Relaxed crystal structures

Cs2NiO3 (Cmcm), relaxed in r2SCAN+U:
{"group": "Cmcm", "cell": {"a": 13.375, "b": 6.677, "c": 5.977}, "sites": [["Cs", "8g", 0.1495, 0.2604, 0.25], ["Ni", "4c", 0, 0.8305, 0.25], ["O", "4a", 0, 0, 0], ["O", "8g", 0.1151, 0.7096, 0.25]]}

Cs3NiO4 (I-42m), relaxed in r2SCAN+U:
{"group": "I-42m", "cell": {"a": 7.117, "c": 7.587}, "sites": [["Ni", "2a", 0, 0, 0], ["Cs", "2b", 0, 0, 0.5], ["Cs", "4d", 0, 0.5, 0.25], ["O", "8i", 0.1448, 0.1448, 0.1329]]}

NaNiFeO3 (P21/m), relaxed in r2SCAN+U:
{"group": "P2_1/m", "cell": {"a": 5.215, "b": 3.021, "c": 7.721, "beta": 89.96}, "sites": [["Na", "2e", 0.2588, 0.25, 0.0046], ["Fe", "2e", 0.9133, 0.25, 0.3278], ["Ni", "2e", 0.4181, 0.75, 0.3395], ["O", "2e", 0.5902, 0.25, 0.206], ["O", "2e", 0.0758, 0.75, 0.205], ["O", "2e", 0.2379, 0.25, 0.4992]]}

Na2NiFe2O5 (R3m), relaxed in r2SCAN+U:
{"group": "R3m", "cell": {"a": 3.029, "c": 39.359}, "sites": [["Na", "3a", 0, 0, 0], ["Na", "3a", 0, 0, 0.8026], ["Fe", "3a", 0, 0, 0.4022], ["Fe", "3a", 0, 0, 0.2047], ["Ni", "3a", 0, 0, 0.6048], ["O", "3a", 0, 0, 0.7087], ["O", "3a", 0, 0, 0.0972], ["O", "3a", 0, 0, 0.5113], ["O", "3a", 0, 0, 0.8998], ["O", "3a", 0, 0, 0.2947]]}

Na2NiFe2O5 (P21/m), relaxed in r2SCAN+U:
{"group": "P2_1/m", "cell": {"a": 5.24, "b": 3.018, "c": 13.186, "beta": 97.63}, "sites": [["Na", "2e", 0.6483, 0.25, 0.2063], ["Na", "2e", 0.1553, 0.75, 0.2033], ["Fe", "2e", 0.25, 0.25, -0.0006], ["Fe", "2e", 0.0575, 0.25, 0.3993], ["Ni", "2e", 0.5523, 0.75, 0.4041], ["O", "2e", 0.9443, 0.25, 0.0834], ["O", "2e", 0.4447, 0.75, 0.0833], ["O", "2e", 0.3533, 0.25, 0.3266], ["O", "2e", 0.8651, 0.75, 0.3259], ["O", "2e", 0.7618, 0.25, 0.5]]}

Na2BaNiO4 (I-42m), relaxed in r2SCAN+U:
{"group": "I-42m", "cell": {"a": 5.857, "c": 6.756}, "sites": [["Ni", "2a", 0, 0, 0], ["Ba", "2b", 0, 0, 0.5], ["Na", "4d", 0, 0.5, 0.25], ["O", "8i", 0.1908, 0.1908, 0.1227]]}

NiCo2O4 (Imma), relaxed in r2SCAN+U:
{"group": "Imma", "cell": {"a": 5.699, "b": 5.717, "c": 8.297}, "sites": [["Co", "4e", 0, 0.25, 0.1202], ["Ni", "4b", 0, 0, 0.5], ["Co", "4d", 0.25, 0.25, 0.75], ["O", "8h", 0, 0.9728, 0.2536], ["O", "8i", 0.2737, 0.25, 0.979]]}

Na2NiFe2O5 (C2/m), relaxed in r2SCAN+U:
{"group": "C2/m", "cell": {"a": 10.266, "b": 3.017, "c": 7.551, "beta": 119.77}, "sites": [["Ni", "2a", 0, 0, 0], ["Fe", "4i", 0.4041, 0, 0.6054], ["Na", "4i", 0.2095, 0, 0.8156], ["O", "2c", 0, 0, 0.5], ["O", "4i", 0.5691, 0, 0.8823], ["O", "4i", 0.1957, 0, 0.326]]}

Na2NiFe2O5 (P2/m), relaxed in r2SCAN+U:
{"group": "P2/m", "cell": {"a": 5.231, "b": 3.023, "c": 13.176, "beta": 97.43}, "sites": [["Fe", "1a", 0, 0, 0], ["Fe", "1e", 0.5, 0.5, 0], ["Fe", "2m", 0.8016, 0, 0.3995], ["Ni", "2n", 0.3009, 0.5, 0.4042], ["Na", "2m", 0.3959, 0, 0.2062], ["Na", "2n", 0.9034, 0.5, 0.2035], ["O", "2m", 0.6936, 0, 0.0834], ["O", "2n", 0.194, 0.5, 0.0834], ["O", "2m", 0.0978, 0, 0.3264], ["O", "2n", 0.6147, 0.5, 0.3263], ["O", "1g", 0.5, 0, 0.5], ["O", "1f", 0, 0.5, 0.5]]}
